Relaxed structures from a DFT study of Cl on O's site in amorphous In-Zn oxide (In:Zn = 1:2)

They can include metastable forms and reference structures, such as a clean host or a free molecule. Learned potentials proposed many of the starting structures, and made any amorphous part.

A periodic cell (ClIn24O83Zn48, charge +1), relaxed in r2SCAN:
156
Lattice="12.459 0 0 0 12.459 0 0 0 12.459" pbc="T T T"
O 5.805 1.434 0.01
Zn 3.546 6.703 0.029
Zn 1.679 4.07 0.13
In 12.332 6.824 0.109
In 5.369 3.582 0.209
Zn 1.552 10.783 0.243
O 8.087 12.129 0.176
Zn 11.987 1.968 0.364
Zn 8.302 2.101 0.37
Zn 2.886 1.668 0.637
O 10.167 2.977 0.637
O 8.288 6.876 0.786
Zn 8.217 9.008 0.818
Zn 4.819 9.438 0.789
O 7.375 3.813 0.936
In 9.261 4.924 0.948
In 10.005 12.191 1.049
Zn 11.489 9.426 1.077
O 12.375 11.105 1.25
O 5.224 11.316 1.227
O 11.264 5.512 1.267
O 1.295 2.561 1.36
O 2.869 9.81 1.351
In 6.203 6.753 1.473
O 9.646 10.094 1.536
Zn 6.717 0.165 1.562
O 6.471 8.811 1.784
O 0.265 8.044 1.865
O 11.451 0.98 2.005
O 3.931 7.019 1.966
O 8.677 1.255 2.205
Zn 2.235 8.199 2.289
O 4.981 3.771 2.414
In 3.474 11.59 2.376
O 3.501 1.181 2.504
In 10.326 2.631 2.766
Zn 6.959 4.088 2.88
Zn 12.131 5.148 2.888
Zn 3.707 5.24 2.874
O 1.743 4.993 3.031
O 9.095 4.47 3.098
In 0.026 11.977 3.143
O 6.917 6.066 3.289
In 1.533 2.817 3.378
Zn 9.269 10.09 3.419
O 6.423 0.503 3.556
Zn 11.613 8.179 3.619
Zn 6.489 9.009 3.677
O 11.972 3.437 3.804
Zn 8.807 6.439 3.755
O 10.112 11.812 3.849
In 4.919 2.125 3.904
O 1.983 11.401 3.881
O 9.575 8.202 4.051
O 12.094 9.989 4.158
Cl 4.477 10.232 4.223
In 8.475 0.62 4.263
O 2.119 8.047 4.269
O 11.949 6.444 4.405
O 0.707 1.107 4.479
Zn 1.486 6.176 4.556
O 7.64 10.277 4.586
O 3.059 2.825 4.811
O 4.088 5.697 4.763
O 9.699 2.232 4.898
O 6.624 3.489 4.915
Zn 1.436 9.791 4.93
Zn 6.033 5.929 5.029
Zn 3.868 7.667 4.992
Zn 8.607 3.831 5.08
O 5.819 7.931 5.102
Zn 2.496 0.46 5.158
Zn 11.094 11.104 5.39
In 6.122 11.729 5.485
O 4.61 0.774 5.59
O 8.924 5.687 5.623
In 11.735 2.045 5.74
Zn 8.72 9.001 5.766
Zn 3.413 4.362 6.002
In 10.964 5.916 6.17
O 7.842 0.213 6.252
O 1.79 5.6 6.421
O 11.501 0.037 6.653
O 11.463 3.947 6.655
O 10.105 10.024 6.652
Zn 6.167 3.895 6.947
O 3.593 8.404 6.896
O 1.159 9.642 6.881
O 6.161 5.865 6.986
O 2.595 12.227 7.021
In 5.706 8.426 7.153
O 5.41 10.627 7.178
O 0.832 2.15 7.332
Zn 0.926 4.109 7.314
O 11.947 7.397 7.336
In 1.693 7.555 7.32
O 7.846 8.258 7.294
Zn 3.196 10.378 7.407
O 4.357 3.446 7.484
Zn 11.751 9.382 7.545
Zn 0.761 0.117 7.582
In 4.08 1.317 7.571
Zn 7.722 1.553 7.702
In 8.085 6.186 7.658
In 9.742 11.671 7.942
Zn 10.065 3.537 8.046
O 7.92 3.579 7.956
O 9.97 5.544 8.163
O 9.457 1.161 8.433
O 6.025 1.017 8.579
Zn 6.269 11.519 8.68
O 1.687 4.213 9.137
Zn 11.226 6.731 9.083
O 11.238 10.594 9.111
O 5.884 8.524 9.231
Zn 8.03 9.013 9.168
O 8.104 10.969 9.15
O 1.488 7.683 9.347
O 3.141 10.583 9.447
O 3.243 1.66 9.457
In 0.668 2.401 9.546
O 9.802 8.058 9.508
O 0.797 0.308 9.563
O 11.028 2.96 9.582
In 3.773 3.723 9.727
O 7.411 6.18 9.803
O 3.734 5.798 9.973
Zn 1.751 9.39 9.97
In 7.807 4.108 10.137
Zn 2.649 12.395 10.145
Zn 1.686 5.929 10.165
Zn 9.92 1.466 10.305
Zn 4.711 9.711 10.267
In 5.468 6.784 10.367
Zn 6.286 1.557 10.486
O 5.797 3.531 10.457
Zn 11.062 9.25 10.482
O 12.088 5.989 10.606
O 5.729 11.355 10.627
Zn 12.03 11.726 10.599
O 8.176 2.164 10.864
Zn 11.211 4.27 11.026
In 8.952 7.15 11.206
O 0.511 10.075 11.215
Zn 7.651 11.017 11.159
O 9.394 5.049 11.258
O 7.887 9.051 11.357
O 0.327 3.136 11.499
O 10.908 0.428 11.639
O 4.46 8.34 11.677
O 3.396 3.264 11.997
Zn 4.765 12.273 12.035
O 10.817 8.243 12.094
O 2.776 12.353 12.162
O 5.374 5.77 12.331
O 1.796 5.99 12.267

A periodic cell (ClIn24O83Zn48, charge +1), relaxed in HSE06:
156
Lattice="12.459 0 0 0 12.459 0 0 0 12.459" pbc="T T T"
O 5.804 1.438 0.005
Zn 3.55 6.682 0.014
Zn 1.677 4.049 0.113
In 12.325 6.818 0.116
In 5.37 3.582 0.204
Zn 1.575 10.797 0.25
O 8.084 12.12 0.177
Zn 11.981 1.953 0.369
Zn 8.285 2.121 0.373
Zn 2.9 1.66 0.65
O 10.16 2.982 0.641
O 8.293 6.869 0.789
Zn 8.229 8.995 0.828
Zn 4.813 9.412 0.795
O 7.363 3.828 0.94
In 9.255 4.921 0.95
In 9.985 12.2 1.049
Zn 11.507 9.443 1.069
O 5.227 11.293 1.231
O 11.259 5.505 1.255
O 12.409 11.11 1.265
O 1.3 2.543 1.365
O 2.878 9.81 1.368
In 6.21 6.744 1.463
O 9.654 10.109 1.533
Zn 6.71 0.154 1.559
O 6.47 8.788 1.789
O 3.929 7.004 1.947
O 0.258 8.04 1.864
O 11.431 0.965 2.007
O 8.676 1.263 2.201
Zn 2.233 8.19 2.289
O 4.971 3.757 2.409
In 3.497 11.569 2.395
O 3.535 1.147 2.492
In 10.32 2.627 2.756
Zn 6.944 4.093 2.881
Zn 3.7 5.237 2.873
Zn 12.115 5.163 2.893
O 1.732 4.987 3.046
O 9.098 4.476 3.085
In 0.034 11.983 3.139
O 6.911 6.074 3.281
In 1.498 2.829 3.375
Zn 9.263 10.102 3.416
O 6.429 0.505 3.548
Zn 11.613 8.198 3.628
Zn 6.467 9.01 3.681
O 11.953 3.441 3.785
Zn 8.802 6.448 3.754
In 4.914 2.11 3.884
O 1.99 11.428 3.879
O 10.085 11.822 3.856
O 9.574 8.215 4.049
O 12.092 10.02 4.165
In 8.47 0.643 4.255
O 2.12 8.048 4.269
Cl 4.469 10.242 4.258
O 11.944 6.455 4.412
O 0.677 1.118 4.473
Zn 1.478 6.18 4.564
O 7.626 10.269 4.584
O 3.039 2.795 4.784
O 4.084 5.689 4.76
O 9.704 2.239 4.887
O 6.635 3.476 4.894
Zn 1.439 9.803 4.917
Zn 6.025 5.938 5.025
Zn 3.858 7.655 5.016
Zn 2.495 0.501 5.147
Zn 8.612 3.846 5.053
O 5.805 7.935 5.116
Zn 11.072 11.138 5.391
In 6.132 11.745 5.477
O 4.635 0.789 5.587
O 8.938 5.699 5.615
In 11.719 2.049 5.743
Zn 8.718 9.022 5.77
Zn 3.419 4.337 5.983
O 7.833 0.234 6.219
In 10.962 5.927 6.168
O 1.802 5.606 6.428
O 11.454 3.963 6.645
O 11.508 0.049 6.661
O 10.117 10.028 6.659
Zn 6.185 3.876 6.936
O 3.598 8.408 6.906
O 1.173 9.628 6.872
O 6.184 5.828 6.968
O 2.605 12.257 7.01
In 5.705 8.481 7.143
O 5.427 10.649 7.174
O 0.792 2.175 7.34
Zn 0.92 4.127 7.32
O 11.962 7.383 7.339
In 1.706 7.556 7.327
O 7.834 8.259 7.289
Zn 3.173 10.394 7.413
O 4.366 3.431 7.467
Zn 11.767 9.37 7.528
Zn 0.774 0.155 7.581
In 4.127 1.307 7.566
In 8.073 6.2 7.646
Zn 7.766 1.529 7.705
O 7.94 3.558 7.97
Zn 10.058 3.584 8.045
In 9.779 11.63 7.986
O 9.952 5.575 8.142
O 9.468 1.093 8.468
O 6.059 1.013 8.572
Zn 6.298 11.524 8.686
Zn 11.215 6.728 9.084
O 11.272 10.572 9.12
O 1.684 4.189 9.15
O 5.87 8.505 9.216
Zn 8.018 8.99 9.178
O 8.12 10.94 9.157
O 1.509 7.673 9.343
O 3.128 10.58 9.445
O 3.333 1.638 9.452
In 0.602 2.424 9.541
O 9.797 8.051 9.53
O 0.801 0.35 9.569
O 10.99 2.982 9.587
In 3.77 3.702 9.725
O 7.401 6.18 9.795
O 3.74 5.768 9.987
Zn 1.746 9.381 9.982
In 7.794 4.116 10.132
Zn 2.652 12.412 10.139
Zn 1.684 5.92 10.172
Zn 9.902 1.47 10.323
Zn 4.707 9.704 10.255
In 5.459 6.775 10.355
Zn 6.28 1.575 10.478
O 5.793 3.542 10.458
Zn 11.062 9.239 10.493
O 12.078 5.991 10.613
O 5.728 11.34 10.623
Zn 12.055 11.732 10.6
O 8.168 2.188 10.868
Zn 11.193 4.278 11.049
In 8.946 7.143 11.213
O 0.521 10.082 11.229
Zn 7.641 10.995 11.166
O 9.367 5.054 11.264
O 7.888 9.031 11.37
O 0.306 3.127 11.5
O 10.904 0.413 11.643
O 4.456 8.33 11.663
O 3.403 3.259 12.003
Zn 4.781 12.261 12.045
O 10.826 8.239 12.105
O 2.792 12.353 12.15
O 5.39 5.771 12.326
O 1.783 5.983 12.27

A periodic cell (ClIn24O83Zn48, charge -1), relaxed in r2SCAN:
156
Lattice="12.459 0 0 0 12.459 0 0 0 12.459" pbc="T T T"
O 5.937 1.466 0.023
Zn 1.759 4.069 0.11
In 0.058 6.935 0.109
In 5.438 3.618 0.186
O 8.144 12.15 0.166
Zn 3.296 7.202 0.294
Zn 12.041 1.984 0.364
Zn 8.317 2.076 0.388
Zn 1.334 10.411 0.454
Zn 2.937 1.704 0.626
O 10.201 2.939 0.641
O 1.727 8.442 0.556
Zn 5.318 9.544 0.578
O 8.371 6.844 0.806
Zn 8.282 8.897 0.816
In 9.368 4.912 0.944
O 7.45 3.801 1.005
O 11.463 5.373 1.055
In 10.072 12.158 1.063
O 5.215 11.318 1.154
Zn 11.2 9.242 1.292
O 12.076 10.953 1.326
O 1.356 2.603 1.358
Zn 6.729 0.145 1.549
In 6.234 6.689 1.479
O 9.475 10.11 1.632
O 6.591 8.759 1.816
O 11.543 0.973 2.009
O 4.174 6.944 2.018
In 3.169 11.505 1.994
O 8.751 1.245 2.223
O 12.175 7.842 2.194
O 4.994 3.742 2.388
Zn 1.646 8.221 2.429
O 3.492 1.068 2.476
In 10.397 2.62 2.761
Zn 12.097 5.253 2.844
Zn 6.974 4.044 2.907
Zn 3.72 5.232 2.859
O 1.737 5.082 3.017
O 9.258 4.539 3.099
In 0.018 11.927 3.165
O 6.961 6.011 3.313
In 1.54 2.866 3.369
O 6.444 0.503 3.516
Zn 9.181 10.147 3.504
Zn 6.458 9.06 3.674
In 4.875 2.056 3.792
O 12.008 3.493 3.8
Zn 8.818 6.426 3.795
O 1.922 11.314 3.919
O 10.093 11.838 3.892
Zn 11.403 8.176 3.953
Cl 4.459 10.294 3.994
O 9.423 8.234 4.175
In 8.461 0.683 4.276
O 2.043 8.07 4.262
O 12.037 9.974 4.302
O 0.753 1.119 4.461
O 11.923 6.388 4.52
Zn 1.47 6.152 4.604
O 3.115 2.925 4.728
O 4.075 5.762 4.75
O 7.579 10.314 4.656
O 9.759 2.241 4.892
O 6.734 3.414 4.875
Zn 3.858 7.756 4.853
Zn 6.014 5.998 4.996
Zn 1.392 9.809 5.048
Zn 2.531 0.352 5.068
Zn 8.687 3.848 5.055
O 5.801 7.983 5.094
Zn 11.057 11.167 5.448
In 6.075 11.728 5.443
O 4.565 0.768 5.528
In 11.796 2.073 5.723
O 8.947 5.678 5.666
Zn 8.641 9.053 5.856
Zn 3.459 4.404 5.983
O 7.779 0.265 6.239
In 10.972 5.888 6.275
O 1.816 5.626 6.453
O 11.498 0.097 6.685
O 11.474 3.92 6.712
O 10.067 10.06 6.698
Zn 6.21 3.885 6.839
O 3.562 8.44 6.809
O 6.166 5.858 6.931
O 1.131 9.65 6.977
O 2.606 12.215 6.985
In 5.655 8.396 7.161
O 5.401 10.623 7.158
O 0.91 2.173 7.293
Zn 0.962 4.127 7.325
O 7.8 8.242 7.347
O 4.411 3.441 7.415
O 11.966 7.412 7.402
In 1.716 7.567 7.385
Zn 3.194 10.384 7.41
Zn 0.79 0.137 7.548
In 4.061 1.336 7.512
Zn 11.711 9.394 7.603
Zn 7.703 1.582 7.694
In 8.072 6.163 7.666
O 7.934 3.604 7.948
In 9.743 11.712 7.994
Zn 10.068 3.513 8.087
O 9.972 5.55 8.217
O 9.438 1.209 8.458
O 6.01 1.01 8.569
Zn 6.269 11.516 8.66
O 1.715 4.246 9.133
Zn 11.23 6.748 9.14
O 11.206 10.638 9.134
O 5.833 8.511 9.237
Zn 8.001 8.996 9.203
O 8.102 10.963 9.153
O 3.203 1.712 9.372
O 1.641 7.731 9.408
O 3.139 10.607 9.431
O 0.808 0.329 9.511
In 0.735 2.42 9.529
O 9.824 8.11 9.529
O 11.086 3 9.609
In 3.825 3.733 9.692
O 3.83 5.804 9.732
O 7.438 6.211 9.789
In 7.833 4.146 10.144
Zn 1.74 9.449 10.057
Zn 2.655 12.435 10.13
Zn 1.821 5.953 10.188
Zn 4.686 9.736 10.232
Zn 9.968 1.535 10.336
O 5.843 3.507 10.414
In 5.458 6.781 10.437
Zn 6.356 1.571 10.461
Zn 11.084 9.3 10.545
O 12.171 6.051 10.613
O 5.777 11.336 10.62
Zn 12.039 11.807 10.584
O 8.217 2.202 10.869
Zn 11.334 4.33 11.074
O 9.446 5.041 11.246
In 8.996 7.129 11.202
O 0.441 10.178 11.191
Zn 7.698 11.027 11.162
O 7.846 9.032 11.374
O 0.406 3.106 11.488
O 10.933 0.472 11.655
O 4.552 8.415 11.729
O 3.486 3.264 11.95
O 2.915 0.053 12.041
Zn 4.83 12.37 11.968
O 10.809 8.219 12.108
O 5.613 5.729 12.25
O 1.937 5.913 12.209

A periodic cell (ClIn24O83Zn48, charge -1), relaxed in HSE06:
156
Lattice="12.459 0 0 0 12.459 0 0 0 12.459" pbc="T T T"
O 5.944 1.466 0.013
Zn 1.762 4.046 0.089
In 0.048 6.924 0.108
In 5.449 3.615 0.178
O 8.16 12.146 0.167
Zn 3.275 7.19 0.284
Zn 12.039 1.973 0.368
Zn 8.317 2.091 0.394
Zn 1.33 10.388 0.479
Zn 2.947 1.696 0.623
O 10.207 2.95 0.648
O 1.692 8.402 0.559
Zn 5.301 9.509 0.591
O 8.38 6.839 0.814
Zn 8.274 8.885 0.835
In 9.361 4.911 0.949
O 7.446 3.805 1.022
O 11.449 5.385 1.051
In 10.073 12.158 1.07
O 5.226 11.29 1.153
Zn 11.188 9.242 1.294
O 12.061 10.955 1.34
O 1.361 2.591 1.359
Zn 6.727 0.132 1.536
In 6.243 6.668 1.468
O 9.463 10.114 1.634
O 6.577 8.73 1.825
O 11.534 0.964 2.02
O 4.19 6.901 1.975
In 3.173 11.48 1.987
O 8.76 1.258 2.221
O 12.15 7.844 2.21
O 4.985 3.716 2.382
Zn 1.613 8.215 2.436
O 3.507 1.029 2.45
In 10.4 2.619 2.755
Zn 12.074 5.272 2.849
Zn 6.951 4.038 2.917
Zn 3.715 5.222 2.858
O 1.727 5.082 3.025
O 9.286 4.559 3.09
In 0.032 11.931 3.16
O 6.958 6.011 3.307
In 1.507 2.881 3.361
O 6.444 0.514 3.498
Zn 9.155 10.165 3.503
Zn 6.424 9.06 3.679
In 4.85 2.025 3.756
O 11.995 3.505 3.784
Zn 8.812 6.439 3.793
O 1.917 11.342 3.932
O 10.049 11.852 3.901
Zn 11.393 8.202 3.966
Cl 4.44 10.304 4.013
O 9.417 8.253 4.18
In 8.448 0.723 4.265
O 2.042 8.071 4.264
O 12.027 10.011 4.311
O 0.726 1.14 4.457
O 11.919 6.408 4.531
Zn 1.458 6.154 4.609
O 3.098 2.904 4.69
O 4.077 5.755 4.743
O 7.551 10.306 4.657
O 9.772 2.252 4.881
O 6.774 3.409 4.865
Zn 3.843 7.74 4.892
Zn 8.711 3.874 5.025
Zn 6.013 6.009 4.994
Zn 1.387 9.819 5.034
Zn 2.519 0.384 5.07
O 5.784 7.986 5.113
Zn 11.021 11.208 5.446
In 6.076 11.743 5.427
O 4.575 0.776 5.516
In 11.784 2.079 5.731
O 8.964 5.7 5.663
Zn 8.638 9.074 5.861
Zn 3.471 4.379 5.957
O 7.751 0.301 6.198
In 10.971 5.904 6.272
O 1.83 5.634 6.457
O 11.506 0.109 6.693
O 11.469 3.942 6.702
O 10.078 10.066 6.706
Zn 6.243 3.866 6.824
O 3.569 8.444 6.827
O 6.196 5.822 6.913
O 1.149 9.638 6.966
O 2.616 12.243 6.985
In 5.658 8.457 7.156
O 5.416 10.647 7.153
O 0.873 2.198 7.3
Zn 0.959 4.146 7.33
O 7.789 8.247 7.343
O 4.432 3.426 7.385
O 11.98 7.406 7.402
In 1.727 7.568 7.388
Zn 3.172 10.399 7.421
In 4.111 1.33 7.503
Zn 0.801 0.175 7.552
Zn 11.733 9.389 7.584
Zn 7.748 1.558 7.699
In 8.065 6.18 7.656
O 7.965 3.582 7.968
In 9.783 11.664 8.047
Zn 10.067 3.571 8.091
O 9.96 5.586 8.197
O 9.441 1.128 8.502
O 6.041 1.006 8.566
Zn 6.301 11.52 8.665
O 1.715 4.227 9.141
Zn 11.222 6.755 9.139
O 11.252 10.613 9.143
O 5.821 8.492 9.227
Zn 7.99 8.969 9.219
O 8.118 10.93 9.164
O 3.26 1.706 9.345
O 1.647 7.722 9.4
O 3.135 10.601 9.435
O 0.811 0.367 9.519
In 0.685 2.442 9.525
O 11.059 3.015 9.609
O 9.821 8.108 9.557
In 3.828 3.715 9.691
O 3.838 5.774 9.746
O 7.437 6.215 9.775
In 7.821 4.159 10.143
Zn 1.747 9.436 10.069
Zn 2.665 12.456 10.116
Zn 1.82 5.944 10.187
Zn 4.692 9.73 10.228
Zn 9.959 1.539 10.352
O 5.844 3.512 10.408
In 5.455 6.767 10.427
Zn 6.369 1.586 10.457
O 12.157 6.053 10.614
Zn 11.099 9.289 10.561
O 5.784 11.323 10.616
Zn 12.073 11.81 10.595
O 8.219 2.232 10.877
Zn 11.319 4.338 11.094
In 8.995 7.128 11.218
O 0.454 10.177 11.204
Zn 7.695 11.007 11.173
O 9.421 5.049 11.255
O 7.842 9.013 11.392
O 0.389 3.099 11.484
O 10.938 0.461 11.66
O 4.539 8.399 11.717
O 2.94 0.071 12.014
O 3.502 3.266 11.952
Zn 4.845 12.351 11.978
O 10.813 8.21 12.117
O 5.677 5.715 12.226
O 1.919 5.896 12.201
